Relaxed surfaces of Sc2Ca3Sn3 (P63/mcm)

Miller indices refer to the conventional cell with roughly a = 9.0 Å, c = 6.5 Å. A slab's termination, or an adsorbate's site, needn't be the most stable one. Unless it was free, the lattice is the bulk crystal's, which may come from another functional.

A (0001) slab (24 Ca, 16 Sc and 24 Sn atoms, net moment 4.6 μB), relaxed in r2SCAN:
64
Lattice="8.9135 0 0 0 15.4386 0 0 0 28.0631" pbc="T T F"
Sc 8.777 5.128 7.876
Sc 8.777 10.311 7.876
Sn 0.865 7.719 8.918
Ca 2.176 0 8.963
Sn 1.585 3.124 9.046
Sn 1.585 12.315 9.046
Sn 6.223 4.705 9.102
Ca 3.281 5.721 9.126
Ca 3.281 9.717 9.126
Sn 6.223 10.734 9.102
Ca 7.62 1.981 9.321
Ca 7.62 13.457 9.321
Ca 6.7 7.719 9.368
Sn 5.165 0 9.585
Sc 4.341 2.724 10.585
Sc 4.341 12.715 10.585
Sc 8.885 5.159 10.897
Sc 8.885 10.279 10.897
Sn 3.566 0 12.098
Ca 1.141 2.003 12.284
Ca 2.155 7.719 12.296
Ca 1.141 13.435 12.284
Sn 7.144 3.071 12.442
Sn 2.669 4.701 12.44
Ca 5.583 5.732 12.376
Ca 5.583 9.707 12.376
Sn 2.669 10.738 12.44
Sn 7.144 12.368 12.442
Ca 6.666 0 12.483
Sn 7.975 7.719 12.5
Sc 4.486 2.581 13.946
Sc 4.486 12.857 13.946
Sc 8.884 5.138 14.117
Sc 8.884 10.301 14.117
Sn 5.395 0 15.563
Sn 1.788 3.019 15.623
Sn 6.226 4.649 15.621
Ca 6.705 7.719 15.58
Sn 6.226 10.79 15.621
Sn 1.788 12.42 15.623
Ca 7.787 1.988 15.687
Ca 7.787 13.451 15.687
Ca 2.302 0 15.767
Ca 3.315 5.716 15.779
Ca 3.315 9.722 15.779
Sn 0.891 7.719 15.965
Sc 4.485 2.56 17.166
Sc 4.485 12.878 17.166
Sc 0.116 4.996 17.478
Sc 0.116 10.443 17.478
Sn 8.205 7.719 18.478
Ca 6.67 0 18.695
Ca 5.751 5.738 18.742
Ca 5.751 9.701 18.742
Ca 1.176 1.998 18.937
Ca 1.176 13.44 18.937
Sn 7.147 3.015 18.961
Sn 2.872 4.595 19.017
Sn 2.872 10.843 19.017
Sn 7.147 12.424 18.961
Sn 3.592 0 19.145
Ca 2.281 7.719 19.1
Sc 4.593 2.592 20.187
Sc 4.593 12.847 20.187

A (0001) slab (12 Ca, 8 Sc and 12 Sn atoms, net moment 1.7 μB), relaxed in r2SCAN with the first 16 atoms held:
32
Lattice="8.9135 0 0 -4.4567 7.7193 0 0 0 26.4327" pbc="T T F"
Ca 2.31 0 10.771
Sn 5.401 0 10.771
Ca -1.155 2 10.771
Sn 1.756 3.042 10.771
Sn -2.7 4.677 10.771
Ca 3.302 5.719 10.771
Sc 4.457 2.573 12.401
Sc 0 5.146 12.401
Sn 3.513 0 14.032
Ca 6.604 0 14.032
Ca 1.155 2 14.032
Sn -1.756 3.042 14.032
Sn 2.7 4.677 14.032
Ca -3.302 5.719 14.032
Sc 4.457 2.573 15.662
Sc 0 5.146 15.662
Ca 6.495 0 7.428
Ca 1.209 2.095 7.428
Ca -3.247 5.624 7.428
Sn 3.466 0 7.84
Sn -1.733 3.002 7.84
Sn 2.724 4.718 7.84
Sc 4.457 2.573 9.066
Sc 0 5.146 9.066
Ca 2.241 0 17.136
Ca -1.12 1.941 17.136
Ca 3.336 5.779 17.136
Sn 5.348 0 17.551
Sn 1.783 3.088 17.551
Sn -2.674 4.632 17.551
Sc 4.457 2.573 18.617
Sc 0 5.146 18.617

A (10-10) slab (12 Ca, 8 Sc and 12 Sn atoms, net moment 1.1 μB), relaxed in r2SCAN:
32
Lattice="6.5215 0 0 0 8.9135 0 0 0 30.4586" pbc="T T F"
Ca 1.63 5.524 7.552
Sn 4.891 4.841 7.839
Ca 1.63 1.343 9.381
Ca 4.891 7.654 9.382
Sc 3.32 4.452 10.333
Sc 6.463 4.452 10.333
Sn 1.63 7.204 10.285
Sn 4.891 1.747 10.453
Sn 1.63 2.691 12.208
Sn 4.891 6.267 12.229
Sc 3.271 0.023 12.552
Sc 6.511 0.023 12.552
Ca 1.63 5.701 13.158
Ca 4.891 3.284 13.251
Sn 4.891 0.924 15.238
Ca 1.63 2.134 15.217
Ca 4.891 6.779 15.241
Sn 1.63 7.989 15.22
Ca 1.63 5.63 17.207
Ca 4.891 3.212 17.301
Sc 0.01 8.891 17.907
Sc 3.25 8.891 17.907
Sn 1.63 2.646 18.229
Sn 4.891 6.222 18.251
Sn 1.63 7.167 20.006
Sc 0.059 4.462 20.126
Sc 3.202 4.462 20.126
Sn 4.891 1.71 20.174
Ca 1.63 1.259 21.077
Ca 4.891 7.571 21.077
Sn 1.63 4.073 22.619
Ca 4.891 3.39 22.907

A (10-12) slab (24 Ca, 16 Sc and 24 Sn atoms, net moment 7.9 μB), relaxed in r2SCAN:
64
Lattice="8.9135 0 0 0 16.7595 0 0 0 26.3987" pbc="T T F"
Sn 7.031 5.22 7.81
Sn 6.34 13.6 7.81
Ca 1.109 3.844 7.999
Ca 3.348 12.224 7.999
Sc 0.067 7.365 8.419
Sc 4.39 15.744 8.419
Sn 3.485 1.819 8.606
Sn 0.972 10.199 8.606
Ca 6.588 2.057 8.717
Ca 6.782 10.437 8.717
Sc 4.534 4.653 9.337
Sc 8.836 13.033 9.337
Ca 1.031 0.18 9.535
Ca 3.426 8.56 9.535
Sn 6.328 7.393 9.83
Sn 7.042 15.773 9.83
Sn 1.929 5.957 10.27
Sn 2.528 14.336 10.27
Ca 7.875 4.951 11.048
Ca 5.496 13.331 11.048
Sc 4.366 0.22 11.231
Sc 0.091 8.599 11.231
Ca 2.274 3.148 11.673
Ca 2.183 11.528 11.673
Sn 5.402 3.168 11.784
Sn 7.969 11.548 11.784
Sc 4.492 6.169 12.194
Sc 8.878 14.549 12.194
Ca 7.734 1.371 12.546
Ca 5.637 9.75 12.546
Sn 1.691 0.362 12.934
Sn 2.765 8.742 12.934
Sn 7.222 7.251 13.465
Sn 6.148 15.631 13.465
Ca 1.18 6.243 13.853
Ca 3.277 14.622 13.853
Sc 4.421 1.444 14.205
Sc 0.036 9.824 14.205
Sn 3.512 4.445 14.615
Sn 0.945 12.825 14.615
Ca 6.64 4.465 14.725
Ca 6.73 12.845 14.725
Sc 4.548 7.393 15.168
Sc 8.823 15.773 15.168
Ca 1.039 2.662 15.351
Ca 3.418 11.041 15.351
Sn 6.985 1.657 16.128
Sn 6.385 10.036 16.128
Sn 2.585 0.22 16.569
Sn 1.872 8.599 16.569
Ca 7.883 7.433 16.863
Ca 5.488 15.813 16.863
Sc 4.38 2.96 17.062
Sc 0.077 11.34 17.062
Ca 2.326 5.556 17.682
Ca 2.131 13.935 17.682
Sn 5.429 5.794 17.793
Sn 7.941 14.174 17.793
Sc 8.846 0.248 17.98
Sc 4.524 8.628 17.98
Ca 7.805 3.769 18.4
Ca 5.566 12.149 18.4
Sn 1.883 2.393 18.589
Sn 2.574 10.773 18.589

A (11-22) slab (24 Ca, 16 Sc and 24 Sn atoms, net moment 4.7 μB), relaxed in r2SCAN:
64
Lattice="11.0445 0 0 0 15.4386 0 0 0 24.4314" pbc="T T F"
Sn 8.337 0 7.737
Ca 2.05 1.956 7.746
Ca 2.05 13.483 7.746
Sn 6.668 4.64 7.986
Sn 6.668 10.798 7.986
Ca 6.567 7.719 8.132
Ca 1.119 7.719 8.187
Sc 9.126 2.814 8.37
Sn 0.663 4.604 8.411
Sn 0.663 10.835 8.411
Sc 9.126 12.624 8.37
Sc 3.768 5.048 8.507
Sc 3.768 10.391 8.507
Sn 10.992 0 8.996
Ca 5.893 1.869 9.001
Ca 5.893 13.57 9.001
Sn 3.944 7.719 9.85
Ca 9.376 5.752 10.161
Ca 9.376 9.686 10.161
Sn 3.448 3.005 10.677
Sn 3.448 12.433 10.677
Sc 0.231 2.611 10.9
Sc 5.79 5.16 10.888
Sc 5.79 10.278 10.888
Sc 0.231 12.828 10.9
Ca 3.023 0 11.014
Ca 8.638 0 11.086
Sn 8.199 3.092 11.26
Sn 8.199 12.346 11.26
Ca 2.075 5.738 11.456
Ca 2.075 9.701 11.456
Sn 7.476 7.719 11.636
Sn 0.48 0 12.796
Ca 5.881 1.982 12.975
Ca 5.881 13.457 12.975
Sn 10.801 4.627 13.171
Sn 10.801 10.812 13.171
Ca 10.362 7.719 13.345
Ca 4.932 7.719 13.418
Sc 2.165 2.559 13.543
Sc 7.724 5.108 13.531
Sc 7.724 10.33 13.531
Sc 2.165 12.879 13.543
Sn 4.507 4.714 13.755
Sn 4.507 10.725 13.755
Ca 9.624 1.967 14.27
Ca 9.624 13.472 14.27
Sn 4.012 0 14.582
Ca 2.062 5.85 15.431
Sn 8.008 7.719 15.435
Ca 2.062 9.588 15.431
Sc 4.188 2.671 15.925
Sc 4.188 12.767 15.925
Sn 7.292 3.115 16.02
Sn 7.292 12.323 16.02
Sc 9.874 4.905 16.062
Sc 9.874 10.534 16.062
Ca 6.837 0 16.244
Ca 1.389 0 16.299
Sn 1.288 3.079 16.445
Sn 1.288 12.359 16.445
Ca 5.905 5.763 16.685
Sn 10.663 7.719 16.694
Ca 5.905 9.675 16.685
